Relaxed structures: I4/m Ta4N5(001) on Fm-3m Xe(100)

2 cells of Ta4N5(001) on 5 of Xe(100), with [1-10] along [01-3]; the film is strained by −0.1% and −0.1% in the plane and +0.2% along its normal. The learned potential PET-MAD placed the film on the substrate, for up to three pairs of terminations. DFT then relaxed up to 6 Å on each side of the interface, with the rest of the substrate held and the rest of the film rigid, and the same atoms of each slab alone.

The interface (60 N, 48 Ta and 30 Xe atoms), relaxed in r2SCAN+rVV10:
138
Lattice="4.3282 8.6563 0 -8.6563 4.3282 0 0 0 43.2" pbc="T T F"
Xe -2.187 2.17 6.839
Xe -6.515 6.498 6.839
Xe -2.187 6.498 6.839
Xe 2.141 6.498 6.839
Xe -2.187 10.826 6.839
Xe -4.339 4.323 9.998
Xe -0.011 4.323 9.998
Xe -4.339 8.651 9.998
Xe -0.011 8.651 9.998
Xe 4.317 8.651 9.998
Xe -2.164 2.164 13.118
Xe -6.492 6.492 13.118
Xe -2.164 6.492 13.118
Xe 2.164 6.492 13.118
Xe -2.164 10.82 13.118
Xe 0 0 16.178
Xe -4.328 4.328 16.178
Xe 0 4.328 16.178
Xe -4.328 8.656 16.178
Xe 0 8.656 16.178
Xe -6.484 6.51 19.209
Xe -2.178 2.187 19.271
Xe -2.14 6.512 19.265
Xe 2.168 6.533 19.264
Xe -2.158 10.821 19.27
Xe 0.023 0.102 22.268
Xe 0.068 4.343 22.265
Xe -4.378 4.371 22.265
Xe -4.337 8.626 22.265
Xe 0.003 8.687 22.468
N -2.167 4.366 25.32
N -4.331 10.858 25.32
N -0.094 2.124 25.473
N -4.406 2.287 25.481
N -6.417 4.279 25.471
N 2.083 4.454 25.472
N 0.073 6.445 25.48
N -4.24 6.61 25.472
N -2.254 8.619 25.481
N 2.248 8.771 25.481
Ta -2.265 2.244 25.668
Ta -8.556 4.335 25.657
Ta -0.031 4.264 25.658
Ta -4.303 4.469 25.658
Ta -2.069 6.489 25.668
Ta 2.199 6.628 25.668
Ta -4.434 8.726 25.658
Ta -2.205 10.762 25.668
N -0.054 0.036 27.642
N -2.121 2.209 27.641
Ta 0.116 2.248 27.644
N -4.33 4.315 27.643
N -0.004 4.418 27.642
Ta -6.542 4.487 27.644
Ta -4.45 6.484 27.644
N -2.213 6.523 27.64
N 2.167 6.484 27.641
Ta -0.042 6.651 27.649
Ta -6.449 8.574 27.644
N -4.28 8.697 27.643
Ta -2.048 8.733 27.649
Ta 2.042 8.655 27.649
Ta 0.037 10.738 27.65
N -2.173 10.904 27.64
N -6.495 6.531 27.68
N -0.003 8.695 27.674
Ta -2.231 2.301 29.728
Ta -0.103 4.299 29.727
Ta -4.23 4.435 29.727
Ta -2.103 6.432 29.727
Ta 2.259 6.595 29.726
Ta -4.399 8.796 29.729
Ta -2.264 10.795 29.726
Ta -4.262 12.922 29.727
N -0.053 2.138 29.813
N -4.391 2.253 29.819
N -6.431 4.316 29.814
N -2.167 4.366 29.773
N 2.098 4.418 29.815
N 0.058 6.48 29.818
N -4.28 6.595 29.814
N -2.216 8.634 29.817
N 2.212 8.756 29.818
N -4.331 10.859 29.773
N -0.075 0.093 31.905
N -2.095 2.151 31.905
Ta 0.095 2.284 31.911
N -4.382 4.296 31.904
N 0.049 4.44 31.904
Ta -6.576 4.458 31.917
N -6.493 6.529 31.893
Ta -4.426 6.451 31.915
N 2.11 6.46 31.904
N -2.239 6.585 31.905
Ta -0.084 6.622 31.917
Ta -6.415 8.599 31.918
N -4.26 8.643 31.905
Ta 2.067 8.615 31.915
N -0.001 8.693 31.893
Ta -2.069 8.776 31.911
Ta 0.077 10.763 31.918
N -2.115 10.932 31.904
N 0.02 2.157 34.043
N 2.117 4.343 34.044
N -6.45 4.389 34.044
N -2.165 4.364 33.988
N -4.356 6.574 34.046
N 0.042 6.553 34.044
N -2.144 8.649 34.043
N 2.136 8.739 34.046
N -0.047 10.835 34.044
N -4.329 10.857 33.988
Ta -2.199 2.315 34.059
Ta -0.116 4.332 34.056
Ta -4.216 4.397 34.055
Ta -2.134 6.412 34.056
Ta 2.276 6.562 34.055
Ta -4.363 8.807 34.059
Ta -2.28 10.824 34.056
Ta -4.298 12.905 34.056
Ta -4.232 2.217 36.022
Ta -0.012 2.298 36.021
Ta -6.593 4.349 36.024
Ta -4.317 6.43 36.023
Ta -0.101 6.513 36.024
Ta 2.175 8.595 36.023
Ta -6.396 8.709 36.022
Ta -2.176 8.79 36.021
N -0.042 0.129 36.258
N -2.119 2.109 36.258
N -4.423 4.321 36.261
N 0.091 4.405 36.258
N 2.069 6.485 36.261
N -2.206 6.621 36.258
N -4.283 8.601 36.258
N -2.073 10.897 36.258
N -6.495 6.528 36.361
N -0.003 8.692 36.361

The strained slab of I4/m Ta4N5(001) alone (60 N and 48 Ta atoms), relaxed in r2SCAN+rVV10:
108
Lattice="4.3282 8.6563 0 -8.6563 4.3282 0 0 0 25.6" pbc="T T F"
N -2.168 4.375 7.252
N -4.332 10.867 7.252
N -0.095 2.134 7.428
N -4.409 2.303 7.429
N -6.419 4.282 7.428
N 2.083 4.467 7.429
N 0.073 6.446 7.428
N -4.241 6.616 7.428
N -2.259 8.626 7.428
N 2.251 8.78 7.428
Ta -2.266 2.243 7.62
Ta -8.562 4.342 7.62
Ta -0.038 4.277 7.619
Ta -4.298 4.473 7.619
Ta -2.07 6.506 7.62
Ta 2.194 6.637 7.619
Ta -4.43 8.735 7.62
Ta -2.202 10.769 7.619
N -0.05 0.04 9.594
N -2.123 2.217 9.594
Ta 0.115 2.251 9.605
N -4.325 4.329 9.594
N -0.011 4.42 9.593
Ta -6.537 4.493 9.604
N -6.496 6.539 9.625
Ta -4.451 6.498 9.604
N -2.214 6.532 9.594
N 2.167 6.493 9.594
Ta -0.045 6.657 9.604
Ta -6.456 8.584 9.604
N -4.287 8.709 9.594
Ta -2.049 8.744 9.605
N -0.004 8.703 9.625
Ta 2.041 8.662 9.604
Ta 0.037 10.748 9.604
N -2.175 10.913 9.593
Ta -2.235 2.311 11.681
Ta -0.102 4.309 11.68
Ta -4.233 4.442 11.68
N -2.168 4.375 11.736
Ta -2.101 6.439 11.68
Ta 2.259 6.606 11.68
Ta -4.399 8.803 11.681
Ta -2.267 10.801 11.68
N -4.332 10.867 11.736
Ta -4.265 12.931 11.68
N -0.053 2.148 11.77
N -4.394 2.261 11.772
N -6.434 4.325 11.771
N 2.098 4.425 11.772
N 0.058 6.489 11.771
N -4.283 6.601 11.771
N -2.217 8.641 11.77
N 2.209 8.765 11.771
N -6.494 6.537 13.848
N -0.002 8.701 13.848
N -0.077 0.101 13.86
N -2.097 2.16 13.86
Ta 0.093 2.292 13.865
N -4.384 4.305 13.858
N 0.047 4.449 13.858
Ta -6.577 4.467 13.872
Ta -4.427 6.459 13.869
N 2.108 6.469 13.858
N -2.241 6.593 13.86
Ta -0.085 6.631 13.872
Ta -6.417 8.607 13.872
Ta 2.065 8.623 13.869
N -4.261 8.652 13.86
Ta -2.071 8.784 13.865
Ta 0.076 10.771 13.872
N -2.117 10.941 13.858
N -2.166 4.373 15.942
N -4.33 10.865 15.942
N 0.018 2.166 15.997
Ta -2.201 2.324 16.014
Ta -0.117 4.34 16.01
N -6.452 4.397 15.999
Ta -4.218 4.406 16.01
N 2.115 4.351 15.999
Ta -2.136 6.421 16.011
N -4.358 6.583 16
N 0.041 6.561 15.999
Ta 2.275 6.57 16.01
N -2.146 8.658 15.997
N 2.135 8.747 16
Ta -4.365 8.816 16.014
Ta -2.281 10.833 16.01
N -0.049 10.843 15.999
Ta -4.3 12.913 16.011
Ta -4.233 2.225 17.976
Ta -0.014 2.306 17.975
Ta -6.595 4.357 17.979
Ta -4.319 6.439 17.977
Ta -0.103 6.521 17.979
Ta 2.174 8.603 17.977
Ta -6.397 8.717 17.976
Ta -2.178 8.799 17.975
N -0.043 0.137 18.212
N -2.12 2.117 18.212
N -4.425 4.329 18.216
N 0.089 4.413 18.212
N 2.068 6.493 18.216
N -2.207 6.629 18.212
N -4.284 8.609 18.212
N -2.075 10.905 18.212
N -6.497 6.536 18.316
N -0.005 8.7 18.316
